Relaxed structures from a DFT study of these cases:
- an O vacancy with added Cl near the interface of amorphous Al2O3 on amorphous InGaZnO4
- an O vacancy near the interface of amorphous Al2O3 on amorphous InGaZnO4

They can include metastable forms and reference structures, such as a clean host or a free molecule. Learned potentials proposed many of the starting structures, and made any amorphous part.

A periodic cell (Al52ClGa20In20O157Zn20, charge +2, net moment 1 μB), relaxed in r2SCAN:
270
Lattice="11 0 0 0 11 0 0 0 25.6374" pbc="T T T"
O 7.495 9.5 0.209
O 0.25 9.888 0.204
Ga 8.286 3.703 0.304
In 2.496 3.899 0.475
Zn 6.987 0.309 0.744
Zn 3.521 0.588 0.704
O 5.661 7.194 0.684
Ga 5.753 5.303 0.993
In 9.351 9.062 0.953
O 8.927 5.28 1.109
In 3.535 7.484 1.082
O 5.84 3.248 1.159
In 10.909 6.119 1.179
O 1.361 7.7 1.151
O 3.855 5.297 1.383
O 9.042 2.601 1.628
Zn 10.952 2.862 1.607
O 0.381 0.935 1.684
O 3.011 2.203 1.707
O 3.294 9.901 1.698
Zn 1.407 9.626 1.809
O 0.894 4.437 2.157
O 8.708 10.579 2.364
O 5.969 0.482 2.496
O 9.508 7.566 2.485
Ga 5.855 2.322 2.689
O 6.304 5.51 2.85
Zn 8.405 5.8 2.946
Ga 10.29 0.264 2.966
O 4.12 7.604 3.105
Zn 4.315 4.795 3.263
Ga 2.795 2.096 3.51
Zn 8.953 2.885 3.533
O 0.318 9.707 3.471
In 4.112 9.816 3.587
O 0.82 6.663 3.713
O 4.524 2.89 3.889
Ga 10.555 7.988 3.947
O 7.105 2.752 3.964
Ga 0.859 4.794 4.038
In 7.284 10.73 4.028
O 9.705 4.61 4.12
In 5.966 7.156 4.207
Zn 2.626 7.088 4.25
O 2.899 0.471 4.439
O 10.01 1.374 4.38
O 1.443 2.962 4.381
O 5.89 9.244 4.434
O 2.955 5.191 4.54
O 7.896 6.71 4.983
O 2.798 8.844 5.09
Zn 1.4 10.179 5.062
O 8.646 9.88 5.347
Ga 5.993 2.641 5.52
O 6.693 0.906 5.75
O 10.527 8.041 5.758
Zn 0.151 2.841 5.91
In 8.607 4.831 5.927
O 4.928 6.778 6
O 0.779 4.831 6.055
In 9.56 0.487 6.25
In 2.786 4.089 6.34
O 6.683 4.152 6.402
Zn 3.077 0.989 6.453
O 4.352 2.498 6.502
O 9.316 2.769 6.596
In 8.586 8.097 6.57
Zn 0.337 6.562 6.724
O 0.531 10.693 6.682
In 3.948 8.387 6.776
O 1.657 2.319 7.078
O 4.236 10.496 7.116
Zn 5.526 5.459 7.269
O 9.456 6.093 7.413
In 6.469 10.883 7.539
O 1.691 7.74 7.566
O 7.003 8.839 7.693
Ga 0.737 9.379 7.958
O 8.582 0.391 8.095
O 3.941 4.53 8.05
O 6.221 1.891 8.518
In 8.29 2.496 8.492
Ga 4.516 2.73 8.485
O 10.079 8.939 8.676
O 4.313 8.366 8.852
Ga 3.895 10.463 8.986
O 3.391 1.304 9.114
In 0.995 2.323 9.079
Zn 9.911 5.156 9.093
O 5.651 6.292 9.093
O 2.145 9.676 9.21
Zn 2.507 7.625 9.328
O 10.078 3.26 9.367
Cl 7.499 4.677 9.444
In 6.324 8.347 9.662
O 5.681 10.479 9.673
O 0.327 0.515 9.75
In 9.442 10.844 10.005
O 1.97 3.791 10.071
Ga 9.815 7.839 10.187
O 4.725 3.408 10.33
Ga 4.56 5.258 10.294
O 10.917 6.366 10.255
O 8.041 7.415 10.358
Zn 6.163 1.303 10.489
O 8.145 1.444 10.544
O 3.082 6.477 10.699
Zn 1.822 10.748 10.808
Ga 3.16 2.85 11.259
O 9.951 9.316 11.348
In 1.219 5.139 11.575
O 2.193 1.379 11.742
In 9.155 2.736 11.85
O 3.114 9.545 11.824
O 5.391 5.97 11.882
Zn 7.556 6.277 11.913
Ga 4.18 7.485 11.951
O 5.681 8.621 11.959
O 5.172 1.302 12.155
O 10.955 3.57 12.277
O 8.218 4.574 12.414
Zn 4.828 10.421 12.43
O 2.99 4.22 12.465
O 10.115 1.009 12.806
Ga 0.929 1.303 13.078
Ga 9.76 8.933 13.149
O 8.208 7.822 13.197
O 0.508 8.237 13.433
Ga 2.204 9.109 13.409
Zn 4.397 4.933 13.46
O 3.255 7.418 13.482
Ga 5.931 2.055 13.65
O 0.632 5.569 13.595
O 7.795 2.179 13.694
Ga 6.604 8.511 13.739
O 5.914 3.863 13.948
O 6.156 10.27 14.037
O 1.471 10.765 13.961
Al 0.053 3.987 14.085
Al 7.763 4.101 14.052
O 1.03 2.546 14.358
Al 0.62 6.93 14.638
O 9.473 9.923 14.642
In 9.297 1.046 14.824
O 9.423 3.79 14.846
O 7.459 5.613 15.03
O 3.111 9.262 15.116
O 5.721 7.662 15.214
O 5.297 1.505 15.339
O 4.141 5.731 15.319
Al 3.653 7.541 15.336
O 10.189 7.213 15.606
O 1.977 6.79 15.706
Al 1.946 10.463 15.697
Al 6.131 10.972 15.665
O 3.07 3.441 15.84
Al 5.834 5.737 15.843
Al 1.412 2.546 16.106
O 0.648 4.293 16.078
Al 2.443 5.077 16.086
Al 8.616 6.506 16.08
Al 9.846 8.961 16.104
O 7.777 0.333 16.21
O 2.265 1.03 16.325
Al 4.585 2.789 16.418
O 8.198 8.262 16.395
O 0.475 9.665 16.395
O 10.532 1.879 16.467
Al 9.804 3.574 16.676
O 5.744 4.129 16.754
O 5.51 9.782 16.797
Al 6.521 8.269 16.941
O 8.061 2.797 17.237
O 8.9 5.138 17.198
O 3.943 7.68 17.294
O 6.64 6.435 17.36
Al 7.268 4.303 17.629
O 2.721 10.179 17.702
Al 7.878 1.146 17.782
O 4.298 1.957 17.932
O 2.505 5.236 17.855
Al 4.182 9.324 17.864
O 1.528 2.602 18.07
Al 0.98 9.594 18.108
Al 2.631 1.076 18.161
Al 2.727 6.892 18.352
O 10.3 3.516 18.5
Al 1.142 4.324 18.646
O 1.364 7.957 18.585
O 10.171 9.099 18.556
O 6.468 0.541 18.661
Al 10.871 1.797 18.658
O 6.729 8.529 18.725
O 0.863 0.222 18.843
O 9.31 0.808 18.752
O 0.096 5.757 18.888
Al 7.184 6.807 19.147
Al 9.437 5.053 19.212
O 7.437 4.747 19.329
O 8.921 6.84 19.329
Al 10.675 7.444 19.28
Al 5.106 1.529 19.48
O 4.537 9.359 19.649
Al 9.457 10.3 19.662
Al 6.367 9.987 19.809
O 3.332 0.909 19.896
O 3.449 6.75 19.959
O 1.868 4.256 20.347
O 5.935 6.406 20.355
O 0.428 1.924 20.463
O 5.96 2.817 20.47
O 7.976 10.19 20.533
Al 0.955 0.208 20.732
Al 6.135 4.637 20.78
Al 4.829 7.779 20.751
O 5.555 0.365 20.896
O 9.751 4.707 20.938
O 2.058 9.773 20.861
O 0.081 7.48 21.01
Al 3.747 10.494 20.959
Al 2.936 5.486 21.071
O 10.431 10.366 21.087
Al 1.289 3.012 21.477
O 6.18 8.789 21.486
O 4.364 4.593 21.663
Al 6.567 1.67 21.826
Al 0.038 5.781 21.808
Al 1.647 8.173 21.765
O 3.591 8.237 22.02
O 8.236 2.345 22.246
O 1.805 6.287 22.164
Al 7.572 9.627 22.156
O 7.171 4.862 22.29
Al 8.85 4.188 22.38
O 2.674 2.462 22.511
O 0.98 0.465 22.556
O 0.424 3.989 22.632
O 3.861 10.943 22.777
Al 4.12 3.379 22.931
Al 10.594 10.227 22.871
O 6.979 0.115 23.043
O 9.044 9.075 23.006
O 9.76 5.92 23.092
O 5.58 2.391 23.153
Al 2.457 0.857 23.313
O 0.754 8.844 23.276
Al 4.115 7.911 23.642
Al 6.568 5.769 23.684
O 5.008 6.447 23.669
Al 9.255 7.447 23.747
Al 5.335 10.84 23.778
Al 8.666 1.698 23.854
O 9.972 0.523 24.191
O 9.297 3.523 24.207
O 7.557 7.173 24.206
Al 0.071 3.953 24.318
O 5.307 9.13 24.266
O 4.029 3.478 24.71
O 2.809 8.033 24.799
O 2.144 0.534 24.979
Al 5.683 2.626 25.033
Al 1.016 8.363 25.001
O 6.696 4.616 25.068
O 7.486 1.96 25.185
O 0.972 5.165 25.212
O 10.248 7.625 25.219
Al 6.505 8.223 25.192
O 5.186 0.806 25.289
O 0.587 2.586 25.324
Al 0.422 0.734 25.46

A periodic cell (Al52ClGa20In20O157Zn20, charge +2, net moment 1 μB), relaxed in r2SCAN:
270
Lattice="11 0 0 0 11 0 0 0 25.6374" pbc="T T T"
O 7.571 9.488 0.226
O 0.272 9.928 0.244
Ga 8.302 3.748 0.289
In 2.583 3.962 0.483
Zn 6.957 0.265 0.686
Zn 3.55 0.554 0.661
O 5.724 7.195 0.675
In 9.407 9.092 1.043
Ga 5.696 5.308 1.067
O 8.985 5.327 1.06
In 10.956 6.154 1.139
In 3.583 7.524 1.067
O 1.393 7.729 1.139
O 5.865 3.251 1.174
O 3.845 5.399 1.319
O 3.13 2.22 1.647
O 9.081 2.67 1.608
Zn 10.984 2.91 1.624
O 3.321 9.847 1.601
O 0.42 0.989 1.739
Zn 1.449 9.646 1.843
O 0.924 4.488 2.173
O 5.822 0.307 2.371
O 8.765 10.633 2.437
O 9.621 7.545 2.543
Ga 5.759 2.142 2.566
O 6.408 5.578 2.882
Zn 8.461 5.799 2.892
Ga 10.342 0.331 3.051
O 4.301 7.738 3.07
Ga 2.852 2.05 3.431
Zn 8.822 2.901 3.488
O 0.355 9.746 3.488
In 4.242 9.92 3.478
O 1.044 6.738 3.744
O 7.12 2.139 3.836
O 4.603 2.736 3.918
Zn 5.015 4.729 4
Ga 1.329 4.891 3.95
Ga 10.711 7.995 3.98
In 7.359 10.937 4.107
O 2.913 0.415 4.222
O 9.33 4.571 4.25
In 6.063 7.391 4.207
Zn 2.892 7.122 4.252
O 1.634 3.017 4.359
O 10.082 1.491 4.467
O 3.206 5.188 4.543
O 5.972 9.443 4.517
Zn 1.545 10.244 5.003
O 7.896 6.953 5.055
O 2.882 8.873 5.062
O 8.75 10.031 5.426
Ga 5.797 2.447 5.485
Zn 0.058 2.967 5.622
O 6.232 4.278 5.635
O 10.617 8.102 5.795
O 0.822 4.866 5.871
In 8.255 5.064 5.936
O 6.721 0.951 5.974
O 4.946 6.905 5.976
In 2.759 3.959 6.283
In 9.742 0.522 6.418
O 4.214 2.333 6.574
In 8.658 8.246 6.616
Zn 0.308 6.504 6.687
O 0.758 10.707 6.715
In 3.871 8.429 6.816
Zn 2.774 0.932 6.991
O 1.484 2.433 7.098
O 9.697 2.589 7.055
O 4.155 10.491 7.23
Zn 5.245 5.615 7.335
O 9.443 6.169 7.385
O 1.714 7.665 7.59
In 6.367 10.8 7.622
O 6.988 8.777 7.748
Ga 0.758 9.265 7.88
O 3.829 4.466 8.005
O 8.476 0.28 8.135
Cl 7.224 4.565 8.307
Ga 4.429 2.7 8.518
In 8.186 2.341 8.595
O 6.095 1.826 8.654
O 10.079 8.968 8.657
In 0.342 2.871 8.788
O 4.178 8.433 8.912
O 3.306 1.173 9.122
Ga 3.872 10.293 9.145
O 5.504 6.276 9.203
Zn 9.358 5.482 9.254
O 1.931 9.706 9.322
Zn 2.433 7.629 9.417
O 10.992 0.977 9.55
In 6.28 8.155 9.637
O 9.561 3.59 9.723
O 5.692 10.36 9.769
In 9.396 10.806 9.975
O 1.642 3.79 10.101
Zn 1.669 0.392 10.207
O 10.965 6.431 10.239
O 8.182 7.074 10.201
Ga 9.869 7.881 10.199
O 4.522 3.418 10.337
Ga 4.55 5.278 10.365
Zn 6.085 1.182 10.54
O 8.062 1.345 10.6
O 3.028 6.47 10.781
Ga 2.921 2.93 11.201
O 9.832 9.328 11.355
In 1.237 5.325 11.574
O 2.201 1.344 11.74
In 9.073 2.708 11.793
O 3.365 9.363 11.839
Zn 7.489 6.273 11.924
O 5.37 5.922 11.97
Ga 4.205 7.532 11.98
O 5.876 8.48 11.97
O 5.203 1.22 12.221
O 10.81 3.703 12.376
O 8.197 4.556 12.386
Zn 4.978 10.322 12.428
O 2.87 4.232 12.485
O 10.178 1.091 12.773
Ga 1.001 1.19 13.109
O 8.289 7.736 13.201
Ga 9.797 8.884 13.158
Ga 2.295 9.088 13.349
O 0.56 8.23 13.382
Zn 4.35 4.896 13.457
O 3.262 7.323 13.509
O 0.543 5.591 13.581
Ga 5.941 2.031 13.662
O 7.816 2.174 13.686
Ga 6.688 8.435 13.771
O 5.913 3.842 13.943
O 1.53 10.694 13.969
Al 7.767 4.086 14.054
O 6.258 10.198 14.058
Al 0.075 4.015 14.217
O 1.048 2.539 14.294
Al 0.65 6.957 14.63
O 9.518 9.922 14.622
In 9.314 1.044 14.805
O 9.414 3.791 14.876
O 7.476 5.599 15.021
O 3.167 9.222 15.096
O 5.747 7.612 15.226
O 4.156 5.69 15.341
Al 3.673 7.502 15.331
O 5.341 1.465 15.354
O 10.215 7.223 15.596
O 1.99 6.756 15.703
Al 2.007 10.406 15.713
Al 6.183 10.93 15.668
O 3.097 3.404 15.827
Al 5.852 5.711 15.84
O 0.694 4.283 16.015
Al 1.434 2.522 16.079
Al 2.49 5.052 16.09
Al 8.649 6.487 16.064
Al 9.862 8.964 16.112
O 7.825 0.318 16.213
O 2.272 1.004 16.302
O 10.548 1.881 16.422
Al 4.615 2.757 16.416
O 8.208 8.245 16.366
O 0.506 9.639 16.384
Al 9.763 3.532 16.702
O 5.769 4.1 16.75
O 5.54 9.749 16.793
Al 6.539 8.231 16.945
O 8.92 5.128 17.196
O 8.068 2.79 17.255
O 3.962 7.653 17.292
O 6.665 6.397 17.368
Al 7.277 4.312 17.644
O 2.745 10.154 17.666
Al 7.898 1.131 17.789
O 4.31 1.935 17.928
O 2.523 5.213 17.855
Al 4.207 9.3 17.857
O 1.542 2.592 18.045
Al 2.647 1.06 18.149
Al 1.001 9.577 18.102
Al 2.749 6.871 18.357
O 10.318 3.5 18.494
O 10.191 9.09 18.537
O 6.485 0.523 18.649
O 1.386 7.941 18.574
O 9.343 0.799 18.74
Al 10.902 1.788 18.674
Al 1.169 4.308 18.664
O 6.758 8.506 18.719
O 0.897 0.212 18.824
O 0.119 5.74 18.879
Al 9.46 5.045 19.224
Al 7.213 6.792 19.16
O 7.474 4.74 19.342
O 8.951 6.834 19.327
Al 10.704 7.43 19.279
Al 5.123 1.511 19.48
O 4.557 9.341 19.636
Al 9.482 10.29 19.656
Al 6.386 9.966 19.808
O 3.346 0.883 19.884
O 3.472 6.736 19.961
O 0.462 1.922 20.449
O 1.892 4.246 20.353
O 5.958 6.392 20.354
O 5.992 2.804 20.453
O 8 10.185 20.518
Al 0.989 0.201 20.722
Al 6.157 4.625 20.797
Al 4.854 7.763 20.756
O 2.073 9.757 20.843
O 5.572 0.352 20.886
O 9.784 4.708 20.948
O 0.114 7.474 21.005
Al 3.765 10.467 20.959
Al 2.961 5.478 21.08
O 10.459 10.367 21.074
Al 1.311 3.002 21.488
O 6.211 8.783 21.462
O 4.391 4.578 21.647
Al 6.604 1.661 21.82
Al 0.068 5.784 21.827
Al 1.669 8.176 21.777
O 3.622 8.26 22.011
Al 7.599 9.621 22.148
O 8.27 2.344 22.243
O 1.836 6.29 22.17
O 7.195 4.86 22.303
Al 8.875 4.194 22.391
O 1.007 0.477 22.531
O 2.705 2.457 22.502
O 0.455 3.987 22.64
O 3.876 10.936 22.768
Al 4.153 3.37 22.921
Al 10.614 10.247 22.869
O 7.001 0.111 23.018
O 9.072 9.084 22.994
O 5.618 2.397 23.131
O 9.796 5.939 23.101
Al 2.477 0.858 23.308
O 0.775 8.868 23.276
O 5.033 6.456 23.619
Al 4.151 7.926 23.639
Al 6.586 5.769 23.706
Al 9.287 7.467 23.763
Al 5.36 10.843 23.753
Al 8.704 1.717 23.862
O 10.007 0.539 24.185
O 9.322 3.54 24.199
O 7.588 7.174 24.194
Al 0.104 3.95 24.33
O 5.366 9.136 24.259
O 4.07 3.484 24.689
O 2.835 8.069 24.773
O 2.146 0.544 24.968
Al 5.724 2.658 25.019
Al 1.05 8.413 25.012
O 6.699 4.614 25.09
O 5.21 0.823 25.245
O 7.511 1.963 25.182
O 1.01 5.163 25.207
O 10.274 7.674 25.231
Al 6.563 8.226 25.201
O 0.595 2.594 25.347
Al 0.442 0.758 25.497

A periodic cell (Al52ClGa20In20O157Zn20, charge +3), relaxed in r2SCAN:
270
Lattice="11 0 0 0 11 0 0 0 25.6374" pbc="T T T"
O 7.512 9.517 0.22
O 0.269 9.886 0.202
Ga 8.278 3.71 0.315
In 2.496 3.879 0.492
Zn 3.548 0.58 0.729
O 5.657 7.2 0.682
Zn 7.032 0.341 0.764
Ga 5.743 5.303 0.988
In 9.367 9.061 0.964
O 8.932 5.27 1.143
In 3.538 7.487 1.087
O 5.883 3.262 1.175
In 10.918 6.117 1.21
O 1.369 7.702 1.15
O 3.845 5.296 1.369
O 9.028 2.582 1.632
Zn 10.945 2.852 1.613
O 0.393 0.931 1.696
O 3.042 2.194 1.73
O 3.319 9.902 1.744
Zn 1.427 9.626 1.813
O 0.894 4.418 2.162
O 8.75 10.573 2.373
O 6.083 0.583 2.513
O 9.499 7.575 2.502
Ga 5.94 2.407 2.751
O 6.262 5.498 2.84
Ga 10.32 0.253 2.99
Zn 8.379 5.814 2.963
O 4.075 7.579 3.121
Zn 4.269 4.789 3.248
Ga 2.862 2.054 3.538
Zn 8.948 2.858 3.523
O 0.34 9.695 3.488
O 0.78 6.645 3.683
In 4.083 9.768 3.67
O 4.554 2.904 3.925
Ga 0.847 4.783 4.048
Ga 10.551 7.991 3.967
In 7.297 10.688 4.008
O 7.121 2.918 4.089
O 9.737 4.56 4.126
Zn 2.568 7.08 4.246
In 5.902 7.109 4.216
O 10.017 1.366 4.413
O 1.497 2.952 4.36
O 5.922 9.196 4.361
O 2.931 0.45 4.49
O 2.921 5.191 4.539
O 7.846 6.597 4.93
O 2.77 8.788 5.148
Zn 1.442 10.201 5.055
O 8.654 9.847 5.33
Ga 5.969 2.596 5.598
O 6.663 0.863 5.732
Zn 0.187 2.699 5.759
O 10.482 7.98 5.785
In 8.632 4.739 5.907
O 4.924 6.719 6.047
O 0.739 4.814 6.076
In 9.531 0.451 6.294
In 2.778 4.076 6.324
O 4.308 2.454 6.528
In 8.488 8.034 6.48
Zn 3.032 0.93 6.701
O 9.46 2.722 6.715
O 6.815 3.968 6.696
O 0.527 10.696 6.652
Zn 0.253 6.505 6.795
In 3.786 8.207 6.909
O 1.615 2.393 7.126
O 4.199 10.345 7.152
Zn 5.569 5.41 7.32
O 9.254 6.12 7.406
In 6.369 10.799 7.515
O 1.639 7.7 7.605
O 6.982 8.764 7.697
Ga 0.707 9.334 7.878
O 8.428 0.414 8.046
O 3.928 4.502 8.046
In 8.086 2.544 8.418
Ga 4.41 2.684 8.542
O 6.081 1.801 8.556
O 10.062 9.059 8.697
In 0.463 2.962 8.795
O 3.362 1.117 9.017
O 4.122 8.341 8.996
O 5.676 6.279 9.067
Ga 3.89 10.25 9.07
Zn 8.902 5.508 9.213
O 1.943 9.763 9.263
O 9.64 3.712 9.402
O 0.027 1.07 9.515
Zn 2.178 7.662 9.577
In 6.318 8.208 9.633
O 5.725 10.347 9.681
In 9.415 10.889 9.888
Cl 7.034 4.268 10.009
Zn 1.729 0.478 10.108
O 1.703 3.912 10.098
Ga 4.555 5.293 10.205
O 8.29 7.107 10.23
Ga 9.958 7.959 10.229
O 4.434 3.414 10.348
O 0.4 6.872 10.334
Zn 6.18 1.17 10.47
O 8.138 1.443 10.504
O 3.12 6.437 10.742
Ga 2.882 3.004 11.267
O 9.775 9.426 11.354
In 1.206 5.374 11.623
O 2.18 1.386 11.698
In 9.155 2.727 11.775
O 3.37 9.365 11.807
O 5.408 5.941 11.889
Ga 4.218 7.532 11.921
O 5.897 8.499 11.918
Zn 7.508 6.298 11.981
O 5.269 1.216 12.146
O 10.858 3.74 12.275
Zn 4.972 10.34 12.392
O 8.325 4.624 12.46
O 2.84 4.26 12.588
O 10.153 1.056 12.789
Ga 0.97 1.21 13.066
Ga 9.805 8.963 13.143
O 8.3 7.77 13.208
Ga 2.303 9.099 13.324
Zn 4.399 4.965 13.392
O 0.557 8.272 13.408
O 3.299 7.341 13.479
Ga 5.957 2.053 13.6
O 0.58 5.623 13.637
O 7.827 2.2 13.661
Ga 6.694 8.466 13.753
O 5.94 3.874 13.876
O 1.566 10.728 13.927
O 6.236 10.215 14.034
Al 0.067 4.013 14.106
Al 7.794 4.082 14.073
O 1.036 2.535 14.29
O 9.507 9.94 14.642
Al 0.655 6.996 14.657
In 9.313 1.064 14.797
O 9.44 3.779 14.865
O 7.494 5.596 15.039
O 3.167 9.233 15.081
O 5.761 7.628 15.212
O 5.34 1.496 15.297
O 4.167 5.703 15.318
Al 3.69 7.517 15.308
O 10.232 7.243 15.641
Al 6.173 10.958 15.641
O 2.012 6.785 15.715
Al 2.007 10.43 15.669
O 3.096 3.416 15.819
Al 5.858 5.727 15.831
O 0.685 4.275 16.038
Al 1.441 2.53 16.063
Al 2.482 5.062 16.064
Al 8.661 6.508 16.067
Al 9.864 8.984 16.12
O 7.811 0.352 16.197
O 2.285 1.012 16.292
O 10.566 1.88 16.432
Al 4.62 2.769 16.385
O 8.21 8.259 16.373
O 0.519 9.662 16.37
Al 9.828 3.566 16.679
O 5.784 4.105 16.72
O 5.549 9.777 16.785
Al 6.538 8.249 16.932
O 8.101 2.812 17.248
O 8.949 5.15 17.204
O 3.986 7.673 17.287
O 6.668 6.407 17.365
Al 7.293 4.324 17.616
O 2.758 10.171 17.676
Al 7.909 1.153 17.773
O 2.523 5.225 17.84
O 4.335 1.938 17.901
Al 4.221 9.319 17.852
Al 2.668 1.069 18.132
O 1.559 2.585 18.051
Al 1.018 9.594 18.08
Al 2.757 6.887 18.325
O 10.345 3.513 18.494
O 10.188 9.098 18.515
Al 1.184 4.3 18.644
O 1.385 7.952 18.564
O 6.507 0.54 18.655
O 9.349 0.808 18.736
Al 10.915 1.788 18.663
O 6.757 8.515 18.716
O 0.898 0.208 18.836
O 0.133 5.743 18.922
Al 7.206 6.797 19.147
Al 9.453 5.039 19.212
Al 10.702 7.447 19.242
O 7.47 4.751 19.326
O 8.957 6.839 19.331
Al 5.138 1.531 19.461
O 4.564 9.358 19.64
Al 9.486 10.297 19.646
Al 6.398 9.981 19.799
O 3.362 0.915 19.873
O 3.469 6.745 19.941
O 1.894 4.239 20.344
O 5.952 6.401 20.352
O 0.458 1.914 20.463
O 5.981 2.819 20.462
O 8.008 10.183 20.524
Al 0.992 0.196 20.726
Al 4.848 7.779 20.746
Al 6.151 4.633 20.785
O 5.579 0.366 20.883
O 9.76 4.697 20.942
O 2.105 9.773 20.857
Al 3.791 10.516 20.948
Al 2.964 5.476 21.048
O 0.12 7.473 20.985
O 10.473 10.332 21.068
Al 1.314 3.001 21.488
O 6.202 8.789 21.473
O 4.377 4.586 21.664
Al 6.579 1.67 21.829
Al 0.042 5.756 21.817
Al 1.694 8.196 21.773
O 3.61 8.208 22.024
O 1.805 6.292 22.12
O 8.25 2.345 22.246
Al 7.59 9.63 22.152
O 7.183 4.866 22.291
Al 8.849 4.177 22.39
O 2.692 2.456 22.521
O 1.006 0.454 22.55
O 0.45 3.998 22.635
O 3.888 10.94 22.772
Al 4.136 3.379 22.947
Al 10.612 10.227 22.868
O 6.993 0.116 23.035
O 9.065 9.076 22.996
O 9.763 5.938 23.075
O 5.594 2.392 23.156
Al 2.481 0.846 23.321
O 0.769 8.833 23.266
Al 6.581 5.775 23.69
O 5.013 6.431 23.663
Al 4.138 7.905 23.653
Al 9.259 7.455 23.758
Al 5.355 10.84 23.789
Al 8.685 1.7 23.856
O 9.993 0.525 24.18
O 9.311 3.533 24.205
O 7.563 7.183 24.214
Al 0.085 3.947 24.326
O 5.327 9.127 24.264
O 4.042 3.469 24.726
O 2.819 8.033 24.794
O 2.168 0.532 24.989
Al 5.694 2.619 25.048
Al 1.025 8.357 25.005
O 6.708 4.624 25.068
O 7.502 1.968 25.178
O 0.974 5.163 25.221
O 10.257 7.623 25.224
Al 6.521 8.237 25.213
O 5.205 0.803 25.298
O 0.597 2.578 25.33
Al 0.444 0.726 25.468
